Relaxed structures: F-43m BeTe(100) on F-43m ZnTe(100)

10 cells of BeTe(100) on 8 of ZnTe(100), with [02-1] along [001]; the film is strained by −3.6% and −3.6% in the plane and +3.0% along its normal. The learned potential PET-MAD placed the film on the substrate, for up to three pairs of terminations. DFT then relaxed up to 6 Å on each side of the interface, with the rest of the substrate held and the rest of the film rigid, and the same atoms of each slab alone.

The interface (70 Be, 118 Te and 48 Zn atoms), relaxed in r2SCAN+rVV10:
236
Lattice="8.606 8.606 0 -8.606 8.606 0 0 0 50.4" pbc="T T F"
Zn -0.003 0.006 7.077
Te 0.002 2.439 7.124
Zn -4.306 4.308 7.077
Zn 4.3 4.308 7.077
Te 0.004 6.177 7.121
Te -4.301 6.742 7.124
Te 4.305 6.742 7.124
Zn -0.003 8.611 7.077
Te -4.299 10.48 7.121
Te 4.307 10.48 7.121
Te 0.002 11.045 7.124
Te 0.004 14.783 7.121
Zn -2.15 2.154 8.715
Zn -6.452 6.457 8.715
Zn -2.147 6.455 8.713
Zn 2.153 6.457 8.715
Zn -6.45 10.758 8.713
Zn -2.15 10.76 8.715
Zn 2.155 10.758 8.713
Zn -2.148 15.061 8.713
Te -2.165 4.304 10.251
Te 2.165 4.303 10.251
Te -6.468 8.607 10.251
Te -2.138 8.606 10.251
Te 2.138 8.607 10.251
Te 6.468 8.606 10.251
Te -2.165 12.911 10.251
Te 2.165 12.909 10.251
Zn 0 0 11.776
Zn -4.303 4.303 11.776
Zn 0 4.303 11.776
Zn 4.303 4.303 11.776
Zn -4.303 8.606 11.776
Zn 0 8.606 11.776
Zn 4.303 8.606 11.776
Zn 0 12.909 11.776
Te 0 2.151 13.297
Te -4.303 6.455 13.297
Te 0 6.455 13.297
Te 4.303 6.455 13.297
Te -4.303 10.758 13.297
Te 0 10.758 13.297
Te 4.303 10.758 13.297
Te 0 15.06 13.297
Zn -2.151 2.151 14.819
Zn 2.151 2.151 14.819
Zn -6.455 6.455 14.819
Zn -2.152 6.455 14.819
Zn 2.151 6.455 14.819
Zn 6.455 6.455 14.819
Zn -2.151 10.758 14.819
Zn 2.151 10.758 14.819
Te -2.151 4.303 16.34
Te 2.151 4.303 16.34
Te -6.455 8.606 16.34
Te -2.152 8.606 16.34
Te 2.152 8.606 16.34
Te 6.455 8.606 16.34
Te -2.152 12.909 16.34
Te 2.152 12.909 16.34
Zn 0 0 17.861
Zn -4.303 4.303 17.861
Zn 0 4.303 17.861
Zn 4.303 4.303 17.861
Zn -4.303 8.606 17.861
Zn 0 8.606 17.861
Zn 4.303 8.606 17.861
Zn 0 12.909 17.861
Te -0.117 6.431 19.303
Te 4.302 6.436 19.367
Te -4.343 6.492 19.387
Te 4.359 10.748 19.378
Te -4.269 10.758 19.36
Te 0.034 10.779 19.383
Te 0.016 15.073 19.443
Te 0.017 2.136 19.461
Zn 2.04 6.375 20.723
Zn 2.21 10.994 20.85
Zn -2.215 6.202 20.912
Zn -2.109 10.566 20.887
Zn -2.183 14.991 20.917
Zn 2.225 2.413 20.954
Zn -6.427 6.788 21.003
Zn 6.464 10.689 21.017
Te 2.158 8.664 22.139
Te -1.756 8.378 22.378
Te 2.174 13.176 22.415
Te -2.639 4.163 22.526
Te 2.063 4.515 22.476
Te -2.497 12.649 22.47
Te 6.667 8.395 22.561
Te -5.956 8.939 22.57
Zn 4.223 8.06 23.435
Zn -0.162 13.345 23.377
Zn -0.285 4.439 23.543
Be 0.326 8.416 23.597
Zn -3.744 8.379 24.06
Be 3.712 13.098 24.354
Be -2.086 11.908 24.743
Be -6.693 9.697 24.768
Be 6.046 8.182 25.014
Te -4.258 6.388 25.638
Te 4.385 6.501 25.565
Te 2.71 3.069 25.734
Te 2.798 11.398 25.687
Te -7.804 8.017 25.847
Te 0.838 8.306 25.793
Te -2.636 9.958 25.839
Te 6.354 10.261 25.846
Te -0.649 13.347 25.895
Te -0.578 4.951 25.968
Be 2.689 7.428 27.142
Be -2.481 5.625 27.183
Be -5.967 7.293 27.211
Be 1.178 12.374 27.218
Be 1.043 3.879 27.274
Be -0.833 9.067 27.257
Be 7.903 9.143 27.319
Be -4.337 10.809 27.312
Be 4.489 10.799 27.26
Be -2.464 14.313 27.258
Te -3.321 3.936 28.698
Te 1.889 5.675 28.656
Te -1.661 7.347 28.689
Te 6.993 7.386 28.713
Te -5.078 9.016 28.692
Te 3.572 9.077 28.664
Te 0.112 10.774 28.677
Te -3.35 12.552 28.661
Te 1.859 14.176 28.683
Te 0.158 2.218 28.762
Be -1.6 3.066 30.141
Be 3.552 4.805 30.145
Be 0.122 6.498 30.106
Be -3.342 8.216 30.148
Be 1.847 9.923 30.129
Be -1.6 11.673 30.124
Be 0.131 15.084 30.126
Be 5.257 8.218 30.151
Be -6.757 9.925 30.16
Be 3.58 13.375 30.151
Te 2.7 3.054 31.582
Te -0.742 4.776 31.582
Te -4.184 6.497 31.582
Te 4.422 6.497 31.582
Te -7.627 8.218 31.582
Te 0.979 8.218 31.582
Te -2.463 9.939 31.582
Te 6.143 9.939 31.582
Te 2.701 11.66 31.582
Te -0.742 13.382 31.582
Be 0.979 3.915 33.035
Be -2.463 5.636 33.035
Be -5.906 7.357 33.035
Be 2.701 7.357 33.035
Be -0.742 9.079 33.035
Be 7.864 9.079 33.035
Be -4.184 10.8 33.035
Be 4.422 10.8 33.035
Be 0.979 12.521 33.035
Be -2.463 14.242 33.035
Te 0.119 2.194 34.488
Te -3.324 3.915 34.488
Te 1.84 5.636 34.488
Te -1.603 7.357 34.488
Te 7.003 7.357 34.488
Te -5.045 9.079 34.488
Te 3.561 9.079 34.488
Te 0.119 10.8 34.488
Te -3.324 12.521 34.488
Te 1.84 14.242 34.488
Be -1.603 3.054 35.941
Be 3.561 4.776 35.941
Be 0.119 6.497 35.941
Be -3.324 8.218 35.941
Be 5.282 8.218 35.941
Be -6.766 9.939 35.941
Be 1.84 9.939 35.941
Be -1.602 11.66 35.941
Be 3.561 13.382 35.941
Be 0.119 15.103 35.941
Te 2.7 3.054 37.395
Te -0.742 4.776 37.395
Te -4.184 6.497 37.395
Te 4.422 6.497 37.395
Te -7.627 8.218 37.395
Te 0.979 8.218 37.395
Te -2.463 9.939 37.395
Te 6.143 9.939 37.395
Te 2.701 11.66 37.395
Te -0.742 13.382 37.395
Be 0.979 3.915 38.848
Be -2.463 5.636 38.848
Be -5.906 7.357 38.848
Be 2.701 7.357 38.848
Be -0.742 9.079 38.848
Be 7.864 9.079 38.848
Be -4.184 10.8 38.848
Be 4.422 10.8 38.848
Be 0.979 12.521 38.848
Be -2.463 14.242 38.848
Te 0.13 2.201 40.28
Te -3.334 3.887 40.326
Te 1.83 5.608 40.326
Te 6.994 7.33 40.326
Te -1.592 7.365 40.28
Te -5.055 9.051 40.326
Te 3.572 9.086 40.28
Te 0.109 10.772 40.326
Te -3.313 12.528 40.28
Te 1.851 14.249 40.28
Be -1.528 3.066 41.84
Be 3.635 4.787 41.84
Be 0.091 6.556 41.843
Be -3.249 8.23 41.84
Be 5.255 8.278 41.843
Be -6.794 9.999 41.843
Be 1.914 9.951 41.84
Be -1.63 11.72 41.843
Be 3.534 13.441 41.843
Be 0.193 15.115 41.84
Be 1.139 4.226 42.452
Be -5.746 7.668 42.452
Be -0.582 9.389 42.452
Be 4.582 11.111 42.452
Be -2.303 14.553 42.452
Te 2.853 3.025 43.308
Te -0.852 4.873 43.312
Te -4.032 6.467 43.308
Te 4.312 6.595 43.312
Te 1.132 8.188 43.308
Te -7.737 8.316 43.312
Te 6.296 9.91 43.308
Te -2.573 10.037 43.312
Te 2.591 11.758 43.312
Te -0.589 13.352 43.308

The strained slab of F-43m BeTe(100) alone (70 Be and 70 Te atoms), relaxed in r2SCAN+rVV10:
140
Lattice="8.606 8.606 0 -8.606 8.606 0 0 0 30.72" pbc="T T F"
Te 2.821 3.175 6.547
Te -0.765 4.61 6.549
Te 4.399 6.333 6.548
Te -4.066 6.617 6.547
Te -7.65 8.052 6.549
Te 1.099 8.339 6.548
Te -2.486 9.775 6.548
Te 6.262 10.059 6.547
Te 2.677 11.497 6.548
Te -0.624 13.501 6.547
Be 0.48 6.319 7.269
Be 5.638 8.043 7.277
Be -6.402 9.759 7.267
Be -1.248 11.484 7.277
Be 3.916 13.206 7.277
Be 1.002 3.842 8.03
Be -2.393 5.662 8.03
Be -5.883 7.285 8.031
Be 2.771 7.383 8.031
Be -0.72 9.006 8.03
Be 7.935 9.105 8.03
Be 4.444 10.728 8.03
Be -4.112 10.825 8.03
Be 1.049 12.546 8.03
Be -2.441 14.17 8.03
Te -3.332 3.919 9.538
Te 1.832 5.639 9.539
Te 6.995 7.361 9.538
Te -5.053 9.082 9.538
Te 0.111 10.803 9.539
Te 0.138 2.184 9.573
Te -1.583 7.347 9.573
Te 3.581 9.068 9.573
Te -3.304 12.511 9.573
Te 1.859 14.231 9.573
Be -1.58 3.041 10.998
Be 3.583 4.762 10.998
Be 0.122 6.493 11.006
Be -3.302 8.205 10.998
Be 5.286 8.214 11.007
Be -6.763 9.935 11.006
Be 1.862 9.926 10.999
Be -1.599 11.656 11.007
Be 3.565 13.377 11.007
Be 0.141 15.09 10.999
Te 2.701 3.051 12.447
Te -0.741 4.773 12.447
Te -4.184 6.494 12.447
Te 4.422 6.494 12.447
Te -7.626 8.215 12.447
Te 0.98 8.215 12.447
Te -2.463 9.936 12.447
Te 6.143 9.936 12.447
Te 2.701 11.658 12.447
Te -0.741 13.379 12.447
Be 0.98 3.912 13.9
Be -2.463 5.633 13.9
Be -5.905 7.355 13.9
Be 2.701 7.354 13.9
Be -0.741 9.076 13.9
Be 7.865 9.076 13.9
Be -4.184 10.797 13.9
Be 4.422 10.797 13.9
Be 0.98 12.518 13.9
Be -2.463 14.239 13.9
Te 0.119 2.191 15.353
Te -3.323 3.912 15.353
Te 1.84 5.633 15.353
Te -1.602 7.354 15.353
Te 7.004 7.354 15.353
Te -5.044 9.076 15.353
Te 3.562 9.076 15.353
Te 0.119 10.797 15.353
Te -3.323 12.518 15.353
Te 1.84 14.239 15.353
Be -1.602 3.051 16.806
Be 3.562 4.773 16.806
Be 0.119 6.494 16.806
Be -3.323 8.215 16.806
Be 5.283 8.215 16.806
Be -6.766 9.936 16.806
Be 1.84 9.936 16.806
Be -1.602 11.658 16.806
Be 3.562 13.379 16.806
Be 0.119 15.1 16.806
Te 2.701 3.051 18.259
Te -0.741 4.773 18.259
Te -4.184 6.494 18.259
Te 4.422 6.494 18.259
Te -7.626 8.215 18.259
Te 0.98 8.215 18.259
Te -2.463 9.936 18.259
Te 6.143 9.936 18.259
Te 2.701 11.658 18.259
Te -0.741 13.379 18.259
Be 0.98 3.912 19.712
Be -2.463 5.633 19.712
Be -5.905 7.355 19.712
Be 2.701 7.354 19.712
Be -0.741 9.076 19.712
Be 7.865 9.076 19.712
Be -4.184 10.797 19.712
Be 4.422 10.797 19.712
Be 0.98 12.518 19.712
Be -2.463 14.239 19.712
Te 0.13 2.198 21.145
Te -1.591 7.362 21.145
Te 3.572 9.083 21.145
Te -3.312 12.525 21.145
Te 1.851 14.247 21.145
Te -3.333 3.884 21.191
Te 1.831 5.606 21.191
Te 6.994 7.327 21.191
Te -5.054 9.048 21.191
Te 0.109 10.769 21.191
Be -1.528 3.063 22.705
Be 3.636 4.785 22.705
Be 0.092 6.554 22.708
Be -3.249 8.227 22.705
Be 5.255 8.275 22.708
Be 1.915 9.948 22.705
Be -6.793 9.996 22.708
Be -1.63 11.717 22.708
Be 3.534 13.438 22.708
Be 0.193 15.112 22.705
Be 1.14 4.223 23.317
Be -5.745 7.665 23.317
Be -0.582 9.386 23.317
Be 4.582 11.108 23.317
Be -2.303 14.55 23.317
Te 2.854 3.022 24.172
Te -0.851 4.87 24.177
Te -4.031 6.465 24.172
Te 4.312 6.592 24.177
Te 1.133 8.186 24.172
Te -7.736 8.313 24.177
Te 6.296 9.907 24.172
Te -2.573 10.034 24.177
Te 2.591 11.755 24.177
Te -0.589 13.349 24.172

The interface (70 Be, 118 Te and 48 Zn atoms), relaxed in r2SCAN+rVV10:
236
Lattice="8.606 8.606 0 -8.606 8.606 0 0 0 53.76" pbc="T T F"
Te 0.006 6.438 6.986
Te -4.298 10.741 6.986
Te 4.309 10.741 6.986
Te 0.006 15.044 6.986
Zn -1.569 6.461 8.913
Zn 1.576 6.464 8.918
Zn -5.872 10.764 8.913
Zn -2.727 10.767 8.918
Zn 2.734 10.764 8.913
Zn 5.879 10.767 8.918
Zn -1.569 15.067 8.913
Zn 1.576 15.07 8.918
Te -2.152 4.312 10.309
Te 2.153 4.307 10.307
Te -6.455 8.615 10.309
Te -2.15 8.61 10.307
Te 2.151 8.615 10.309
Te 6.456 8.61 10.307
Te -2.152 12.918 10.309
Te 2.153 12.913 10.307
Zn 0 0.021 11.847
Zn -4.303 4.324 11.847
Zn 0.001 4.281 11.844
Zn 4.303 4.324 11.847
Zn -4.302 8.584 11.844
Zn 0 8.627 11.847
Zn 4.304 8.584 11.844
Zn 0.001 12.887 11.844
Te 0 2.151 13.358
Te -4.303 6.455 13.358
Te 0 6.455 13.358
Te 4.303 6.455 13.358
Te -4.303 10.758 13.358
Te 0 10.758 13.358
Te 4.303 10.758 13.358
Te 0 15.06 13.358
Zn -2.151 2.151 14.88
Zn 2.151 2.151 14.88
Zn -6.455 6.455 14.88
Zn -2.152 6.455 14.88
Zn 2.151 6.455 14.88
Zn 6.455 6.455 14.88
Zn -2.151 10.758 14.88
Zn 2.151 10.758 14.88
Te -2.151 4.303 16.401
Te 2.151 4.303 16.401
Te -6.455 8.606 16.401
Te -2.152 8.606 16.401
Te 2.152 8.606 16.401
Te 6.455 8.606 16.401
Te -2.152 12.909 16.401
Te 2.152 12.909 16.401
Zn 0 0 17.923
Zn -4.303 4.303 17.923
Zn 0 4.303 17.923
Zn 4.303 4.303 17.923
Zn -4.303 8.606 17.923
Zn 0 8.606 17.923
Zn 4.303 8.606 17.923
Zn 0 12.909 17.923
Te 0 2.151 19.444
Te -4.303 6.455 19.444
Te 0 6.455 19.444
Te 4.303 6.455 19.444
Te -4.303 10.758 19.444
Te 0 10.758 19.444
Te 4.303 10.758 19.444
Te 0 15.06 19.444
Zn -2.158 2.313 20.928
Zn 2.153 6.385 20.953
Zn -2.168 6.552 20.953
Zn 6.463 6.569 20.981
Zn -6.441 10.557 20.955
Zn 2.189 10.681 21.011
Zn -2.211 10.796 21.027
Zn 2.165 14.98 20.951
Te 2.125 4.175 22.452
Te -2.235 4.42 22.527
Te -6.677 8.439 22.515
Te 6.584 8.812 22.484
Te 2.126 12.845 22.5
Te -2.252 13.052 22.532
Te 2.283 8.472 22.556
Te -2.206 8.615 22.578
Zn 0.139 9.69 23.635
Zn -4.471 7.885 23.688
Zn -0.084 12.025 23.785
Zn 0.016 4.295 23.925
Zn 4.223 4.854 23.966
Zn 4.476 8.682 24.026
Zn 4.222 12.694 24.079
Zn 8.213 8.627 24.616
Te -5.036 6.177 25.846
Te 3.998 10.705 25.869
Te 2.737 5.473 26.026
Te 6.228 7.503 25.981
Te -7.088 9.541 26.08
Te -0.963 3.845 26.207
Te -1.98 7.66 26.242
Te -0.98 12.432 26.192
Te 0.669 8.928 26.253
Be -6.523 7.597 27.371
Be 5.429 9.264 27.432
Be 3.752 12.676 27.431
Be 2.011 7.354 27.545
Be -1.466 14.36 27.461
Be 0.291 2.346 27.574
Be -1.388 5.724 27.627
Be 0.169 10.917 27.584
Be 3.557 4.373 27.893
Be -2.893 8.86 28.015
Te 0.329 15.261 28.844
Te 3.71 8.364 28.936
Te 1.989 11.834 28.912
Te -3.178 4.875 29.007
Te 7.138 10.05 28.98
Te 1.973 3.161 29.121
Te 0.33 6.542 29.098
Te -4.904 8.34 29.051
Te -3.119 13.551 29.073
Te -1.393 10.113 29.229
Be 8.034 8.317 30.391
Be 2.857 10.1 30.4
Be 1.13 13.546 30.384
Be -2.308 3.15 30.459
Be -4.04 6.579 30.487
Be 4.568 6.679 30.474
Be -0.535 8.294 30.542
Be -5.738 10.057 30.532
Be 1.142 4.875 30.581
Be -2.328 11.836 30.575
Te -0.612 4.021 31.948
Te 2.879 5.776 31.947
Te -2.311 7.462 31.93
Te 6.32 7.491 31.906
Te -7.49 9.187 31.915
Te 1.175 9.217 31.926
Te 4.567 10.919 31.907
Te -0.553 12.68 31.925
Te 2.834 14.359 31.914
Te -4.035 10.928 31.963
Be 0.278 2.32 33.373
Be 3.721 4.041 33.373
Be -1.443 5.762 33.373
Be -6.606 7.483 33.373
Be 1.999 7.483 33.373
Be -3.164 9.204 33.373
Be 5.442 9.204 33.373
Be 0.278 10.926 33.373
Be 3.721 12.647 33.373
Be -1.443 14.368 33.373
Te -1.443 1.459 34.826
Te 2 3.18 34.826
Te -3.164 4.901 34.826
Te 0.278 6.623 34.826
Te -4.885 8.344 34.826
Te 3.721 8.344 34.826
Te -1.443 10.065 34.826
Te 1.999 11.786 34.826
Te -3.164 13.507 34.826
Te 0.278 15.229 34.826
Be -2.304 3.18 36.279
Be 1.139 4.901 36.279
Be -4.025 6.623 36.279
Be 4.581 6.623 36.279
Be -0.582 8.344 36.279
Be 8.024 8.344 36.279
Be -5.746 10.065 36.279
Be 2.86 10.065 36.279
Be -2.304 11.786 36.279
Be 1.139 13.507 36.279
Te -0.582 4.041 37.732
Te -5.746 5.762 37.732
Te 2.86 5.762 37.732
Te -2.304 7.483 37.732
Te 6.303 7.483 37.732
Te -7.467 9.204 37.732
Te 1.139 9.204 37.732
Te -4.025 10.926 37.732
Te 4.581 10.926 37.732
Te -0.582 12.647 37.732
Be 0.278 2.32 39.185
Be 3.721 4.041 39.185
Be -1.443 5.762 39.185
Be -6.606 7.483 39.185
Be 1.999 7.483 39.185
Be -3.164 9.204 39.185
Be 5.442 9.204 39.185
Be 0.278 10.926 39.185
Be 3.721 12.647 39.185
Be -1.443 14.368 39.185
Te -1.443 1.459 40.638
Te 2 3.18 40.638
Te -3.164 4.901 40.638
Te 0.278 6.623 40.638
Te -4.885 8.344 40.638
Te 3.721 8.344 40.638
Te -1.443 10.065 40.638
Te 1.999 11.786 40.638
Te -3.164 13.507 40.638
Te 0.278 15.229 40.638
Be -2.317 3.207 42.085
Be 1.152 4.877 42.086
Be -4.012 6.598 42.086
Be 4.568 6.649 42.085
Be 8.036 8.319 42.086
Be -0.596 8.37 42.085
Be 2.873 10.041 42.086
Be -5.759 10.091 42.085
Be -2.291 11.762 42.086
Be 1.126 13.534 42.085
Te -0.584 4.042 43.549
Te -5.747 5.763 43.549
Te 2.86 5.764 43.55
Te -2.304 7.485 43.55
Te 6.301 7.484 43.549
Te -7.467 9.206 43.55
Te 1.138 9.206 43.549
Te -4.026 10.927 43.549
Te 4.581 10.927 43.55
Te -0.583 12.649 43.55
Be -0.192 2.087 44.86
Be 4.181 4.273 44.862
Be -0.982 5.994 44.862
Be 1.529 7.251 44.86
Be -6.146 7.715 44.862
Be -3.634 8.972 44.86
Be 5.903 9.437 44.862
Be 0.739 11.158 44.862
Be 3.251 12.414 44.86
Be -1.913 14.136 44.86
Te -1.447 1.458 46.649
Te 0.274 6.622 46.649
Te -4.889 8.343 46.649
Te 1.995 11.785 46.649
Te -3.168 13.507 46.649

The strained slab of F-43m BeTe(100) alone (70 Be and 70 Te atoms), relaxed in r2SCAN+rVV10:
140
Lattice="8.606 8.606 0 -8.606 8.606 0 0 0 34.56" pbc="T T F"
Te 2.744 5.748 6.905
Te -2.42 7.469 6.906
Te -7.582 9.191 6.907
Te 4.464 10.911 6.908
Te -0.699 12.633 6.907
Be 0.39 1.855 8.683
Be 3.38 4.479 8.681
Be -1.783 6.201 8.682
Be 2.11 7.017 8.681
Be -6.947 7.922 8.682
Be -3.053 8.739 8.682
Be 5.101 9.642 8.683
Be -0.063 11.364 8.682
Be 3.831 12.181 8.684
Be -1.333 13.903 8.683
Te 1.885 3.167 10.015
Te -3.278 4.888 10.015
Te 0.164 6.61 10.015
Te -5 8.332 10.015
Te 3.604 8.33 10.015
Te -1.559 10.051 10.015
Te 7.048 10.052 10.015
Te 1.883 11.773 10.016
Te -3.28 13.494 10.015
Te 0.163 15.215 10.015
Be -2.394 3.179 11.483
Be 1 4.877 11.482
Be -4.163 6.598 11.482
Be 4.49 6.621 11.483
Be -0.674 8.343 11.483
Be 7.885 8.319 11.482
Be 2.721 10.04 11.483
Be -5.837 10.064 11.483
Be -2.442 11.761 11.483
Be 1.048 13.507 11.483
Te -0.697 4.028 12.936
Te 2.744 5.749 12.909
Te -2.419 7.47 12.909
Te 6.188 7.47 12.935
Te -7.583 9.191 12.91
Te 1.024 9.191 12.935
Te -4.14 10.913 12.936
Te 4.466 10.913 12.909
Te -0.697 12.634 12.909
Te 2.745 14.355 12.936
Be 0.163 2.307 14.367
Be 3.605 4.028 14.367
Be -1.558 5.749 14.367
Be -6.722 7.47 14.367
Be 1.884 7.47 14.367
Be -3.279 9.192 14.367
Be 5.327 9.192 14.367
Be 0.163 10.913 14.367
Be 3.605 12.634 14.367
Be -1.558 14.355 14.367
Te 1.884 3.167 15.82
Te -3.279 4.889 15.82
Te 0.163 6.61 15.82
Te -5.001 8.331 15.82
Te 3.605 8.331 15.82
Te -1.558 10.052 15.82
Te 7.048 10.052 15.82
Te 1.884 11.773 15.82
Te -3.279 13.495 15.82
Te 0.163 15.216 15.82
Be -2.419 3.167 17.273
Be 1.024 4.889 17.273
Be -4.14 6.61 17.273
Be 4.466 6.61 17.273
Be -0.698 8.331 17.273
Be 7.908 8.331 17.273
Be -5.861 10.052 17.273
Be 2.745 10.052 17.273
Be -2.419 11.773 17.273
Be 1.024 13.495 17.273
Te -0.698 4.028 18.726
Te 2.745 5.749 18.726
Te -2.419 7.47 18.726
Te 6.187 7.47 18.726
Te -7.582 9.192 18.726
Te 1.024 9.192 18.726
Te -4.14 10.913 18.726
Te 4.466 10.913 18.726
Te -0.698 12.634 18.726
Te 2.745 14.355 18.726
Be 0.163 2.307 20.179
Be 3.605 4.028 20.179
Be -1.558 5.749 20.179
Be -6.722 7.47 20.179
Be 1.884 7.47 20.179
Be -3.279 9.192 20.179
Be 5.327 9.192 20.179
Be 0.163 10.913 20.179
Be 3.605 12.634 20.179
Be -1.558 14.355 20.179
Te 1.884 3.167 21.632
Te -3.279 4.889 21.632
Te 0.163 6.61 21.632
Te -5.001 8.331 21.632
Te 3.605 8.331 21.632
Te -1.558 10.052 21.632
Te 7.048 10.052 21.632
Te 1.884 11.773 21.632
Te -3.279 13.495 21.632
Te 0.163 15.216 21.632
Be -2.432 3.194 23.079
Be 1.036 4.864 23.08
Be -4.127 6.585 23.08
Be 4.453 6.636 23.079
Be 7.921 8.307 23.08
Be -0.711 8.357 23.079
Be 2.758 10.028 23.08
Be -5.875 10.079 23.079
Be -2.406 11.749 23.08
Be 1.01 13.521 23.079
Te -0.699 4.029 24.543
Te 2.744 5.751 24.544
Te -2.419 7.472 24.544
Te 6.186 7.471 24.543
Te -7.583 9.193 24.544
Te 1.022 9.193 24.543
Te -4.141 10.914 24.543
Te 4.466 10.915 24.544
Te -0.698 12.636 24.544
Te 2.743 14.356 24.543
Be -0.307 2.074 25.854
Be 4.066 4.26 25.856
Be -1.097 5.981 25.856
Be 1.414 7.238 25.854
Be -6.261 7.703 25.856
Be -3.75 8.959 25.854
Be 5.787 9.424 25.856
Be 0.624 11.145 25.856
Be 3.135 12.402 25.854
Be -2.028 14.123 25.854
Te 0.159 6.609 27.643
Te -5.005 8.33 27.643
Te 7.044 10.051 27.643
Te 1.88 11.773 27.643
Te -3.283 13.494 27.643
